Relaxed point defects in Zn7TeSe7Be (P3m1)

Each is one defect in a periodic cell, named by the atoms that it adds and removes. Nearby atoms may have rearranged, and its site needn't be the most stable one. Unless it was free, the lattice is the bulk crystal's, which may come from another functional.

One interstitial Zn atom (Be7Se49Te7Zn50, charge +2), loosely relaxed in r2SCAN:
113
Lattice="-7.9983 -6.9267 0 -9.9979 3.4634 0 -1.9996 3.4634 -26.3254" pbc="T T T"
Zn -14.008 -1.168 -26.315
Zn -12.005 2.295 -26.304
Zn -8.013 2.299 -26.32
Zn -4.009 2.311 -26.322
Zn -17.995 1.149 -24.827
Te -13.967 -1.163 -23.688
Te -10.057 -1.12 -23.678
Te -15.948 2.345 -23.68
Te -11.989 2.298 -23.662
Te -8.019 2.347 -23.69
Te -4.009 2.278 -23.689
Te -10.002 5.712 -23.675
Zn -12.033 -2.386 -22.524
Zn -13.946 1.106 -22.525
Zn -9.966 1.231 -22.512
Zn -6.053 1.242 -22.527
Zn -12.06 4.596 -22.519
Zn -7.921 4.64 -22.522
Zn -8.01 -2.294 -22.33
Se -12.013 -2.318 -20.131
Se -14.005 1.148 -20.131
Se -10 1.154 -20.121
Se -6.005 1.158 -20.133
Se -12.01 4.608 -20.127
Se -8.003 4.616 -20.129
Se -8.007 -2.309 -20.011
Zn -18.009 -1.208 -19.251
Zn -14.011 -1.162 -19.257
Zn -12.009 2.293 -19.26
Zn -8.001 2.304 -19.255
Zn -4.006 2.3 -19.251
Zn -10.054 -1.142 -19.245
Zn -5.966 -1.135 -19.246
Se -17.998 -1.164 -16.84
Se -14.003 -1.167 -16.841
Se -10.01 -1.162 -16.835
Se -5.996 -1.157 -16.835
Se -12.005 2.305 -16.844
Se -8.005 2.301 -16.841
Se -4.005 2.302 -16.838
Zn -16.001 -2.315 -15.995
Zn -12.007 -2.316 -15.988
Zn -7.997 -2.308 -16.005
Zn -13.994 1.143 -15.999
Zn -10.008 1.156 -16.004
Zn -6.001 1.156 -15.995
Zn -11.999 4.62 -16
Se -16.004 -2.314 -13.566
Se -12.01 -2.314 -13.562
Se -8.005 -2.314 -13.573
Se -14.005 1.147 -13.569
Se -10.011 1.147 -13.573
Se -6.011 1.153 -13.566
Se -2.009 1.151 -13.57
Zn -18.004 -1.165 -12.74
Zn -14.011 -1.165 -12.733
Zn -10.008 -1.167 -12.745
Zn -6.008 -1.161 -12.741
Zn -12.008 2.299 -12.741
Zn -8.02 2.297 -12.74
Zn -4.009 2.3 -12.738
Se -8.005 -4.628 -10.283
Se -14.008 -1.164 -10.279
Se -10.006 -1.163 -10.29
Se -6.008 -1.163 -10.287
Se -12.005 2.299 -10.287
Se -8.008 2.301 -10.286
Se -4.008 2.299 -10.284
Be -12.001 -2.311 -9.655
Be -8.006 -2.306 -9.654
Be -14.003 1.156 -9.653
Be -10.006 1.152 -9.652
Be -6.006 1.154 -9.652
Be -2.007 1.152 -9.654
Be -16.003 -2.311 -9.647
Se -16.007 -2.318 -7.39
Se -12.004 -2.315 -7.409
Se -8.005 -2.307 -7.408
Se -10.018 1.14 -7.406
Se -14.006 1.152 -7.407
Se -6.006 1.151 -7.406
Se -2.01 1.15 -7.407
Zn -12.008 -4.623 -6.616
Zn -8.016 -4.618 -6.628
Zn -14 -1.16 -6.628
Zn -10.01 -1.17 -6.607
Zn -6.004 -1.16 -6.615
Zn -12.009 2.301 -6.617
Zn -8.021 2.28 -6.631
Se -12.008 -4.625 -4.14
Se -8.035 -4.609 -4.134
Se -10.011 -1.163 -4.133
Se -6.008 -1.156 -4.138
Se -13.981 -1.146 -4.135
Se -12.01 2.303 -4.141
Se -8.019 2.268 -4.138
Zn -16.005 -2.315 -3.637
Zn -10.024 -5.789 -3.343
Zn -11.992 -2.329 -3.339
Zn -8.004 -2.286 -3.341
Zn -4.013 -2.288 -3.341
Zn -10.037 1.141 -3.336
Zn -5.992 1.153 -3.345
Se -10.033 -5.792 -0.86
Se -16 -2.315 -0.898
Se -11.972 -2.336 -0.852
Se -8.004 -2.278 -0.854
Se -4.012 -2.271 -0.855
Se -5.974 1.135 -0.859
Se -10.044 1.131 -0.849
Zn -8.1 -4.571 -0.132
Zn -13.897 -1.096 -0.125
Zn -8.009 2.174 -0.118

One interstitial Zn atom (Be7Se49Te7Zn50, charge +1, atomic moments summing to 0.6 μB), relaxed in r2SCAN:
113
Lattice="-7.9983 -6.9267 0 -9.9979 3.4634 0 -1.9996 3.4634 -26.3254" pbc="T T T"
Zn -12.01 2.301 -26.313
Zn -17.981 1.118 -24.909
Te -13.979 -1.166 -23.687
Te -11.991 2.292 -23.667
Te -7.999 2.323 -23.695
Te -3.993 2.294 -23.687
Te -10.042 -1.126 -23.644
Te -15.941 2.344 -23.619
Te -9.999 5.677 -23.597
Zn -12.027 -2.361 -22.528
Zn -13.949 1.107 -22.527
Zn -9.972 1.219 -22.523
Zn -6.017 1.234 -22.526
Zn -12.057 4.578 -22.506
Zn -7.918 4.609 -22.52
Zn -7.996 -2.321 -22.363
Se -12.01 -2.319 -20.119
Se -14.003 1.144 -20.118
Se -10 1.16 -20.114
Se -6.011 1.161 -20.116
Se -12.019 4.605 -20.101
Se -7.996 4.615 -20.111
Se -8.011 -2.311 -20.013
Zn -18.008 -1.2 -19.26
Zn -14.003 -1.165 -19.261
Zn -10.044 -1.142 -19.254
Zn -5.979 -1.143 -19.259
Zn -12.012 2.29 -19.262
Zn -8.005 2.308 -19.257
Zn -4.014 2.301 -19.256
Se -17.997 -1.164 -16.835
Se -14.004 -1.167 -16.834
Se -10.013 -1.159 -16.831
Se -5.994 -1.154 -16.834
Se -12.006 2.306 -16.836
Se -8.007 2.304 -16.832
Se -4.007 2.306 -16.831
Zn -16.002 -2.313 -15.996
Zn -12.008 -2.313 -15.992
Zn -7.997 -2.305 -16.023
Zn -13.996 1.144 -16.009
Zn -10.009 1.157 -16.011
Zn -6.002 1.157 -16.002
Zn -11.999 4.622 -16.01
Se -16.006 -2.314 -13.564
Se -12.008 -2.312 -13.563
Se -8.006 -2.313 -13.584
Se -14.006 1.15 -13.574
Se -10.012 1.147 -13.577
Se -6.012 1.154 -13.569
Se -2.008 1.152 -13.575
Zn -18.006 -1.161 -12.743
Zn -14.011 -1.163 -12.74
Zn -10.005 -1.166 -12.748
Zn -6.01 -1.161 -12.745
Zn -12.009 2.3 -12.746
Zn -8.022 2.297 -12.744
Zn -4.009 2.3 -12.745
Se -8.008 -4.624 -10.29
Se -14.005 -1.161 -10.289
Se -10.007 -1.162 -10.298
Se -6.008 -1.162 -10.295
Se -12.008 2.3 -10.297
Se -8.011 2.299 -10.293
Se -4.01 2.299 -10.296
Be -11.997 -2.313 -9.651
Be -8.007 -2.298 -9.651
Be -2.014 1.152 -9.652
Be -16.004 -2.309 -9.643
Be -14.004 1.162 -9.649
Be -10.012 1.15 -9.649
Be -6.003 1.152 -9.648
Se -16.009 -2.311 -7.404
Se -11.995 -2.32 -7.416
Se -8.007 -2.296 -7.415
Se -10.027 1.14 -7.413
Se -5.999 1.148 -7.413
Se -2.027 1.144 -7.417
Se -14.009 1.167 -7.413
Zn -12.011 -4.621 -6.576
Zn -8.037 -4.614 -6.638
Zn -10.012 -1.166 -6.575
Zn -6.01 -1.157 -6.575
Zn -13.987 -1.149 -6.636
Zn -12.01 2.303 -6.578
Zn -8.019 2.276 -6.637
Se -8.057 -4.594 -4.19
Se -13.961 -1.136 -4.186
Se -8.012 2.26 -4.189
Se -12.013 -4.623 -4.118
Se -10.011 -1.154 -4.116
Se -6.004 -1.158 -4.117
Se -12.004 2.304 -4.119
Zn -16.008 -2.302 -3.63
Zn -10.009 -5.777 -3.322
Zn -12.003 -2.316 -3.314
Zn -8.007 -2.3 -3.326
Zn -4.005 -2.309 -3.316
Zn -10.005 1.16 -3.311
Zn -6.012 1.16 -3.322
Se -16.017 -2.305 -1.162
Se -10.01 -5.782 -0.845
Se -12.006 -2.314 -0.835
Se -8.012 -2.303 -0.847
Se -4.014 -2.315 -0.839
Se -10.005 1.149 -0.834
Se -6.005 1.155 -0.842
Zn -8.006 -4.62 -0.102
Zn -14.014 -1.171 -0.081
Zn -8.007 2.303 -0.067
Zn -12.008 -4.626 -0.007
Zn -6.017 -1.162 -0.018
Zn -2.008 -1.166 -0.012

One interstitial Be atom (Be8Se49Te7Zn49, charge +2), relaxed in r2SCAN:
113
Lattice="-7.9983 -6.9267 0 -9.9979 3.4634 0 -1.9996 3.4634 -26.3254" pbc="T T T"
Zn -14.015 -1.172 -26.313
Zn -12.008 2.291 -26.302
Zn -8.019 2.296 -26.316
Zn -4.012 2.309 -26.315
Be -17.99 1.174 -24.73
Te -13.93 -1.16 -23.682
Te -9.987 -1.16 -23.717
Te -16.013 2.313 -23.723
Te -12.001 2.31 -23.656
Te -4.019 2.261 -23.682
Te -8.036 2.372 -23.68
Te -9.977 5.777 -23.714
Zn -11.986 -2.39 -22.525
Zn -13.989 1.125 -22.53
Zn -9.979 1.193 -22.522
Zn -6.07 1.212 -22.536
Zn -12.013 4.628 -22.532
Zn -7.916 4.671 -22.524
Zn -8.002 -2.314 -22.339
Se -12.001 -2.311 -20.134
Se -9.995 1.147 -20.13
Se -14.01 1.154 -20.135
Se -6.003 1.153 -20.142
Se -11.997 4.62 -20.139
Se -8.002 4.62 -20.133
Se -8.002 -2.305 -20.023
Zn -18.004 -1.202 -19.254
Zn -14.008 -1.16 -19.272
Zn -12.002 2.302 -19.296
Zn -7.997 2.303 -19.276
Zn -4.001 2.302 -19.28
Zn -10.046 -1.14 -19.244
Zn -5.965 -1.13 -19.244
Se -14.002 -1.163 -16.857
Se -12.002 2.307 -16.874
Se -8.002 2.301 -16.86
Se -3.995 2.305 -16.863
Se -17.994 -1.162 -16.847
Se -10.005 -1.16 -16.837
Se -5.994 -1.151 -16.837
Zn -15.998 -2.319 -16.013
Zn -12.008 -2.314 -16.01
Zn -7.993 -2.307 -16.012
Zn -13.989 1.149 -16.018
Zn -10.008 1.161 -16.019
Zn -5.991 1.168 -16.014
Zn -11.995 4.617 -16.018
Se -16.003 -2.315 -13.578
Se -12.006 -2.312 -13.577
Se -8.003 -2.311 -13.578
Se -10.009 1.149 -13.583
Se -14.003 1.15 -13.581
Se -6.007 1.155 -13.578
Se -2.008 1.151 -13.582
Zn -18.004 -1.166 -12.743
Zn -14.01 -1.164 -12.74
Zn -10.007 -1.164 -12.744
Zn -6.005 -1.158 -12.739
Zn -12.007 2.3 -12.743
Zn -8.016 2.297 -12.744
Zn -4.006 2.303 -12.741
Se -8.003 -4.631 -10.283
Se -14.01 -1.165 -10.283
Se -10.008 -1.163 -10.285
Se -6.007 -1.163 -10.281
Se -12.006 2.298 -10.286
Se -8.009 2.302 -10.285
Se -4.008 2.297 -10.283
Be -12.005 -2.311 -9.652
Be -8.006 -2.31 -9.652
Be -14.004 1.152 -9.65
Be -2.006 1.152 -9.651
Be -16.004 -2.312 -9.64
Be -10.005 1.153 -9.649
Be -6.009 1.156 -9.65
Se -16.013 -2.322 -7.378
Se -12.008 -2.315 -7.404
Se -8.009 -2.313 -7.403
Se -14.008 1.15 -7.402
Se -10.014 1.14 -7.399
Se -6.011 1.147 -7.401
Se -2.012 1.149 -7.402
Zn -12.013 -4.626 -6.618
Zn -8.022 -4.621 -6.609
Zn -14.004 -1.162 -6.621
Zn -10.013 -1.172 -6.607
Zn -6.008 -1.164 -6.613
Zn -12.009 2.299 -6.616
Zn -8.019 2.278 -6.605
Se -12.012 -4.626 -4.143
Se -8.034 -4.614 -4.11
Se -10.015 -1.164 -4.134
Se -6.018 -1.157 -4.137
Se -13.988 -1.149 -4.118
Se -12.018 2.297 -4.14
Se -8.023 2.267 -4.108
Zn -16.006 -2.318 -3.629
Zn -10.031 -5.796 -3.343
Zn -11.991 -2.332 -3.337
Zn -8.013 -2.284 -3.334
Zn -4.025 -2.285 -3.335
Zn -10.048 1.136 -3.328
Zn -5.989 1.149 -3.336
Se -10.042 -5.797 -0.864
Se -11.973 -2.341 -0.855
Se -8.01 -2.281 -0.854
Se -4.016 -2.274 -0.854
Se -5.984 1.133 -0.854
Se -10.053 1.125 -0.849
Se -16.005 -2.315 -0.653
Zn -8.125 -4.569 -0.126
Zn -13.888 -1.096 -0.122
Zn -8.023 2.165 -0.111

One interstitial Be atom (Be8Se49Te7Zn49, charge +1, atomic moments summing to 0.6 μB), loosely relaxed in r2SCAN:
113
Lattice="-7.9983 -6.9267 0 -9.9979 3.4634 0 -1.9996 3.4634 -26.3254" pbc="T T T"
Be -17.967 1.169 -24.037
Te -9.998 -1.157 -23.836
Te -15.963 2.322 -23.846
Te -9.973 5.757 -23.826
Te -13.937 -1.163 -23.71
Te -11.996 2.305 -23.677
Te -8.021 2.345 -23.71
Te -4.007 2.27 -23.707
Zn -11.945 -2.358 -22.603
Zn -14.017 1.142 -22.602
Zn -9.978 1.137 -22.598
Zn -6.051 1.156 -22.606
Zn -11.97 4.642 -22.6
Zn -7.955 4.669 -22.599
Zn -8.01 -2.308 -21.897
Se -12.006 -2.309 -20.175
Se -14.024 1.148 -20.172
Se -10.007 1.137 -20.168
Se -6.004 1.138 -20.174
Se -11.995 4.62 -20.168
Se -8.019 4.61 -20.171
Se -8.015 -2.309 -19.63
Zn -14.025 -1.17 -19.319
Zn -12.015 2.295 -19.328
Zn -8.002 2.29 -19.318
Zn -4.006 2.305 -19.321
Zn -18.005 -1.28 -19.187
Zn -10.125 -1.106 -19.186
Zn -5.907 -1.103 -19.184
Se -14.014 -1.169 -16.878
Se -12.014 2.297 -16.883
Se -8.009 2.296 -16.878
Se -4.007 2.309 -16.88
Se -18.019 -1.2 -16.775
Se -10.047 -1.144 -16.775
Se -5.976 -1.14 -16.771
Zn -15.992 -2.331 -16.003
Zn -12.037 -2.324 -15.988
Zn -8.008 -2.309 -16.017
Zn -13.981 1.13 -15.997
Zn -10.015 1.182 -16.001
Zn -5.999 1.187 -15.999
Zn -12.043 4.592 -15.992
Se -16.005 -2.313 -13.571
Se -12.019 -2.321 -13.561
Se -8.015 -2.312 -13.575
Se -14.003 1.145 -13.566
Se -2.029 1.15 -13.563
Se -10.015 1.158 -13.57
Se -6.023 1.155 -13.568
Zn -18.014 -1.166 -12.746
Zn -14.012 -1.167 -12.734
Zn -10.018 -1.162 -12.745
Zn -6.014 -1.163 -12.742
Zn -12.013 2.301 -12.735
Zn -8.023 2.304 -12.737
Zn -4.029 2.297 -12.73
Se -8.008 -4.626 -10.294
Se -14.012 -1.161 -10.288
Se -10.012 -1.158 -10.295
Se -6.01 -1.16 -10.292
Se -12.008 2.302 -10.289
Se -8.012 2.305 -10.291
Se -4.013 2.303 -10.285
Be -8.009 -2.307 -9.653
Be -16.006 -2.307 -9.639
Be -12.009 -2.304 -9.648
Be -14.006 1.155 -9.648
Be -10.004 1.159 -9.646
Be -6.012 1.16 -9.646
Be -2.006 1.159 -9.649
Se -16.01 -2.315 -7.401
Se -12.014 -2.304 -7.416
Se -8.004 -2.321 -7.418
Se -14.008 1.148 -7.416
Se -10.005 1.151 -7.414
Se -6.013 1.157 -7.414
Se -2.005 1.157 -7.417
Zn -12.007 -4.619 -6.619
Zn -8.009 -4.629 -6.576
Zn -14.014 -1.16 -6.585
Zn -10.005 -1.167 -6.619
Zn -6.008 -1.157 -6.616
Zn -12.009 2.304 -6.619
Zn -8.015 2.297 -6.578
Se -12.001 -4.622 -4.164
Se -10.002 -1.162 -4.166
Se -6 -1.156 -4.162
Se -11.997 2.299 -4.164
Se -8.01 -4.616 -4.12
Se -13.989 -1.157 -4.128
Se -8.004 2.296 -4.124
Zn -15.994 -2.308 -3.352
Zn -10.015 -5.785 -3.35
Zn -11.984 -2.32 -3.345
Zn -8 -2.286 -3.348
Zn -3.997 -2.296 -3.348
Zn -10.01 1.139 -3.345
Zn -5.987 1.151 -3.349
Se -10.031 -5.794 -0.889
Se -16.005 -2.315 -0.873
Se -11.964 -2.335 -0.884
Se -8.007 -2.27 -0.886
Se -4.006 -2.278 -0.889
Se -10.037 1.129 -0.882
Se -5.977 1.132 -0.888
Zn -8.059 -4.59 -0.193
Zn -13.949 -1.134 -0.198
Zn -8.007 2.236 -0.179
Zn -12.012 -4.63 -0.04
Zn -10.006 -1.163 -0.002
Zn -6.007 -1.169 -0.038
Zn -2.003 -1.158 -0.04

Se in place of one Zn atom (Be7Se50Te7Zn48, charge +2), loosely relaxed in r2SCAN:
112
Lattice="-7.9983 -6.9267 0 -9.9979 3.4634 0 -1.9996 3.4634 -26.3254" pbc="T T T"
Te -10.094 -1.111 -23.809
Te -15.905 2.374 -23.811
Te -9.955 5.655 -23.757
Te -13.927 -1.145 -23.699
Te -12.023 2.323 -23.699
Te -8.047 2.349 -23.701
Te -3.998 2.274 -23.693
Se -7.986 -2.242 -22.764
Zn -12.003 -2.385 -22.48
Zn -13.99 1.123 -22.478
Zn -10.012 1.193 -22.513
Zn -6.053 1.232 -22.517
Zn -12.007 4.628 -22.485
Zn -7.888 4.649 -22.482
Se -11.984 -2.311 -20.103
Se -9.998 1.14 -20.124
Se -6.002 1.138 -20.127
Se -14.008 1.157 -20.102
Se -11.989 4.613 -20.104
Se -7.996 4.614 -20.103
Se -8.001 -2.323 -19.897
Zn -13.997 -1.165 -19.251
Zn -11.993 2.295 -19.254
Zn -7.995 2.294 -19.253
Zn -4.003 2.297 -19.253
Zn -17.998 -1.191 -19.194
Zn -5.993 -1.156 -19.193
Zn -10.01 -1.15 -19.188
Se -17.993 -1.174 -16.793
Se -14 -1.161 -16.837
Se -10.009 -1.154 -16.787
Se -5.987 -1.15 -16.789
Se -11.999 2.304 -16.838
Se -7.999 2.3 -16.837
Se -3.997 2.303 -16.837
Zn -15.988 -2.319 -15.971
Zn -12.01 -2.316 -15.972
Zn -7.993 -2.311 -15.976
Zn -13.985 1.145 -15.97
Zn -10.002 1.166 -15.971
Zn -5.993 1.169 -15.964
Zn -12.001 4.613 -15.97
Se -15.999 -2.309 -13.552
Se -12 -2.307 -13.552
Se -7.995 -2.308 -13.554
Se -13.997 1.15 -13.551
Se -10.006 1.154 -13.552
Se -2.007 1.152 -13.551
Se -6.002 1.161 -13.546
Zn -18.001 -1.159 -12.733
Zn -14.005 -1.163 -12.725
Zn -9.995 -1.163 -12.731
Zn -5.998 -1.156 -12.73
Zn -12.006 2.302 -12.725
Zn -8.013 2.305 -12.73
Zn -4.001 2.309 -12.723
Se -7.995 -4.622 -10.281
Se -13.998 -1.158 -10.278
Se -9.998 -1.156 -10.28
Se -5.997 -1.156 -10.279
Se -11.996 2.306 -10.277
Se -7.999 2.308 -10.282
Se -4 2.305 -10.275
Be -15.994 -2.303 -9.638
Be -11.995 -2.303 -9.642
Be -7.996 -2.302 -9.647
Be -13.994 1.16 -9.644
Be -9.993 1.161 -9.642
Be -5.999 1.162 -9.641
Be -1.996 1.162 -9.644
Se -16.001 -2.309 -7.393
Se -11.998 -2.303 -7.401
Se -7.996 -2.31 -7.404
Se -14.003 1.155 -7.403
Se -10.003 1.153 -7.401
Se -6 1.16 -7.4
Se -2 1.154 -7.403
Zn -11.996 -4.616 -6.614
Zn -8.005 -4.622 -6.604
Zn -14.002 -1.157 -6.608
Zn -9.995 -1.161 -6.611
Zn -6.001 -1.152 -6.613
Zn -12.007 2.303 -6.614
Zn -8.009 2.301 -6.604
Se -11.994 -4.62 -4.139
Se -8.004 -4.611 -4.124
Se -13.99 -1.151 -4.127
Se -9.998 -1.15 -4.136
Se -5.993 -1.15 -4.138
Se -11.993 2.306 -4.138
Se -7.996 2.306 -4.127
Zn -10 -5.776 -3.353
Zn -15.994 -2.3 -3.379
Zn -11.989 -2.312 -3.358
Zn -7.994 -2.287 -3.359
Zn -3.993 -2.296 -3.353
Zn -5.989 1.159 -3.353
Zn -9.996 1.159 -3.347
Se -10.013 -5.774 -0.859
Se -15.999 -2.311 -0.866
Se -11.986 -2.319 -0.864
Se -8.002 -2.277 -0.867
Se -4.002 -2.281 -0.86
Se -10.013 1.156 -0.854
Se -5.99 1.153 -0.859
Zn -8.007 -4.601 -0.211
Zn -13.991 -1.144 -0.214
Zn -12.012 -4.624 -0.052
Zn -10.009 -1.153 -0.058
Zn -6.006 -1.156 -0.058
Zn -2 -1.149 -0.051
Zn -8 2.293 -0.148

Se in place of one Zn atom (Be7Se50Te7Zn48, charge +1, atomic moments summing to 0.6 μB), relaxed in r2SCAN:
112
Lattice="-7.9983 -6.9267 0 -9.9979 3.4634 0 -1.9996 3.4634 -26.3254" pbc="T T T"
Te -15.753 2.442 -23.853
Te -10.217 -0.975 -23.841
Te -9.953 5.518 -23.795
Te -13.964 -1.16 -23.689
Te -12.047 2.344 -23.678
Te -8.008 2.309 -23.671
Te -3.987 2.318 -23.673
Se -7.995 -2.225 -23.255
Zn -12.005 -2.335 -22.472
Zn -13.98 1.091 -22.469
Zn -6.004 1.221 -22.488
Zn -10.015 1.258 -22.473
Zn -12.018 4.65 -22.468
Zn -7.904 4.612 -22.466
Se -11.978 -2.308 -20.09
Se -10.001 1.136 -20.092
Se -5.995 1.129 -20.101
Se -14.014 1.152 -20.091
Se -11.979 4.616 -20.084
Se -8.005 4.617 -20.085
Se -7.998 -2.334 -20.038
Zn -13.991 -1.169 -19.256
Zn -12.004 2.293 -19.259
Zn -7.993 2.298 -19.259
Zn -3.999 2.292 -19.259
Zn -9.928 -1.205 -19.226
Zn -6.068 -1.207 -19.231
Zn -17.999 -1.1 -19.198
Se -17.995 -1.181 -16.779
Se -13.998 -1.167 -16.827
Se -10.01 -1.156 -16.798
Se -5.982 -1.16 -16.802
Se -12 2.3 -16.829
Se -7.992 2.293 -16.829
Se -3.999 2.3 -16.828
Zn -15.988 -2.323 -15.98
Zn -12.003 -2.315 -15.979
Zn -7.993 -2.31 -16.001
Zn -13.989 1.142 -15.98
Zn -5.989 1.146 -15.981
Zn -9.997 1.156 -15.986
Zn -12.001 4.61 -15.977
Se -7.996 -2.312 -13.557
Se -10.005 1.152 -13.552
Se -15.999 -2.315 -13.549
Se -12 -2.31 -13.548
Se -13.998 1.146 -13.548
Se -6.004 1.157 -13.548
Se -2.007 1.15 -13.546
Zn -18 -1.16 -12.733
Zn -14.006 -1.168 -12.727
Zn -9.993 -1.165 -12.734
Zn -6 -1.159 -12.733
Zn -12.006 2.299 -12.728
Zn -8.014 2.3 -12.728
Zn -4.004 2.306 -12.728
Se -7.997 -4.623 -10.276
Se -13.999 -1.159 -10.273
Se -9.998 -1.158 -10.276
Se -5.998 -1.157 -10.276
Se -11.998 2.305 -10.274
Se -8 2.307 -10.274
Se -3.999 2.306 -10.273
Be -15.996 -2.303 -9.634
Be -11.997 -2.301 -9.637
Be -7.996 -2.305 -9.64
Be -13.996 1.158 -9.639
Be -9.994 1.16 -9.639
Be -5.999 1.162 -9.639
Be -1.995 1.161 -9.638
Se -16 -2.31 -7.391
Se -12.005 -2.303 -7.397
Se -7.998 -2.315 -7.399
Se -14.002 1.152 -7.4
Se -9.998 1.154 -7.399
Se -6.006 1.162 -7.4
Se -1.996 1.156 -7.398
Zn -11.998 -4.619 -6.602
Zn -7.999 -4.626 -6.572
Zn -14.007 -1.157 -6.574
Zn -10 -1.162 -6.601
Zn -6.002 -1.15 -6.603
Zn -12.005 2.302 -6.602
Zn -8.008 2.305 -6.574
Se -11.998 -4.619 -4.144
Se -7.996 -4.612 -4.108
Se -13.997 -1.15 -4.108
Se -5.997 -1.151 -4.144
Se -10 -1.147 -4.142
Se -11.995 2.312 -4.144
Se -8 2.32 -4.111
Zn -10.004 -5.771 -3.343
Zn -15.993 -2.295 -3.291
Zn -11.986 -2.314 -3.346
Zn -7.998 -2.283 -3.347
Zn -3.993 -2.286 -3.339
Zn -10.003 1.162 -3.337
Zn -5.994 1.157 -3.346
Se -10.033 -5.783 -0.872
Se -11.968 -2.33 -0.876
Se -7.999 -2.259 -0.874
Se -3.995 -2.266 -0.867
Se -10.03 1.147 -0.864
Se -5.984 1.139 -0.872
Se -16.003 -2.308 -0.809
Zn -8.05 -4.586 -0.183
Zn -13.958 -1.13 -0.195
Zn -8.003 2.255 -0.124
Zn -12.017 -4.626 -0.037
Zn -10.009 -1.153 -0.028
Zn -5.998 -1.159 -0.018
Zn -1.998 -1.147 -0.014

Te in place of one Zn atom (Be7Se49Te8Zn48, charge +2), loosely relaxed in r2SCAN:
112
Lattice="-7.9983 -6.9267 0 -9.9979 3.4634 0 -1.9996 3.4634 -26.3254" pbc="T T T"
Te -10.191 -1.044 -23.877
Te -15.791 2.417 -23.874
Te -9.976 5.568 -23.817
Te -13.979 -1.141 -23.694
Te -11.998 2.33 -23.701
Te -8.006 2.308 -23.704
Te -3.979 2.305 -23.688
Te -7.99 -2.241 -22.611
Zn -12.048 -2.35 -22.499
Zn -13.938 1.12 -22.487
Zn -9.996 1.218 -22.518
Zn -6 1.231 -22.522
Zn -12.025 4.615 -22.482
Zn -7.917 4.597 -22.506
Se -11.996 -2.307 -20.115
Se -9.997 1.139 -20.129
Se -5.994 1.14 -20.131
Se -14.01 1.153 -20.109
Se -11.991 4.613 -20.102
Se -8.003 4.605 -20.119
Se -8.001 -2.324 -19.708
Zn -14.01 -1.166 -19.25
Zn -11.997 2.291 -19.255
Zn -17.994 -1.236 -19.166
Zn -10.057 -1.132 -19.169
Zn -5.954 -1.13 -19.167
Zn -7.993 2.29 -19.248
Zn -4.001 2.303 -19.247
Se -17.998 -1.191 -16.767
Se -14.006 -1.161 -16.837
Se -10.022 -1.145 -16.77
Se -5.976 -1.14 -16.768
Se -12.003 2.3 -16.842
Se -7.995 2.293 -16.835
Se -3.993 2.313 -16.835
Zn -15.986 -2.33 -15.967
Zn -12.016 -2.309 -15.964
Zn -7.995 -2.312 -15.981
Zn -13.984 1.143 -15.966
Zn -10.006 1.173 -15.966
Zn -5.982 1.179 -15.957
Zn -12.012 4.602 -15.966
Se -7.994 -2.31 -13.556
Se -15.994 -2.309 -13.55
Se -12.002 -2.309 -13.546
Se -13.993 1.148 -13.548
Se -10.003 1.16 -13.549
Se -6.003 1.165 -13.542
Se -2.011 1.15 -13.547
Zn -18.001 -1.161 -12.733
Zn -14.002 -1.162 -12.715
Zn -9.992 -1.16 -12.733
Zn -5.996 -1.156 -12.732
Zn -12.005 2.302 -12.716
Zn -8.012 2.309 -12.72
Zn -4.004 2.309 -12.712
Se -7.997 -4.622 -10.281
Se -13.998 -1.157 -10.27
Se -9.997 -1.156 -10.282
Se -5.997 -1.155 -10.281
Se -11.997 2.306 -10.272
Se -8 2.308 -10.273
Se -3.999 2.308 -10.269
Be -15.995 -2.302 -9.636
Be -11.994 -2.3 -9.638
Be -7.995 -2.302 -9.647
Be -13.996 1.162 -9.641
Be -9.994 1.16 -9.64
Be -5.998 1.162 -9.64
Be -1.996 1.162 -9.641
Se -16.002 -2.309 -7.393
Se -11.996 -2.301 -7.399
Se -7.993 -2.31 -7.406
Se -14.003 1.154 -7.402
Se -10.003 1.155 -7.4
Se -6.003 1.161 -7.4
Se -2 1.156 -7.402
Zn -11.998 -4.614 -6.621
Zn -8.006 -4.62 -6.609
Zn -14.002 -1.157 -6.611
Zn -9.989 -1.159 -6.62
Zn -5.999 -1.151 -6.618
Zn -12.008 2.305 -6.619
Zn -8.011 2.301 -6.607
Se -11.997 -4.62 -4.145
Se -8.012 -4.611 -4.125
Se -13.988 -1.15 -4.129
Se -9.996 -1.155 -4.143
Se -5.99 -1.15 -4.142
Se -11.992 2.303 -4.142
Se -7.998 2.298 -4.128
Zn -10.01 -5.781 -3.356
Zn -15.998 -2.304 -3.404
Zn -11.986 -2.315 -3.365
Zn -7.988 -2.285 -3.364
Zn -3.993 -2.296 -3.356
Zn -10 1.149 -3.352
Zn -5.985 1.157 -3.354
Se -10.029 -5.777 -0.865
Se -16 -2.317 -0.886
Se -11.973 -2.325 -0.872
Se -8.003 -2.263 -0.876
Se -3.995 -2.267 -0.867
Se -10.029 1.147 -0.863
Se -5.981 1.142 -0.863
Zn -8.015 -4.594 -0.278
Zn -13.985 -1.14 -0.277
Zn -8.005 2.276 -0.207
Zn -6.003 -1.163 -0.054
Zn -12.016 -4.621 -0.044
Zn -10.008 -1.151 -0.048
Zn -1.998 -1.144 -0.042
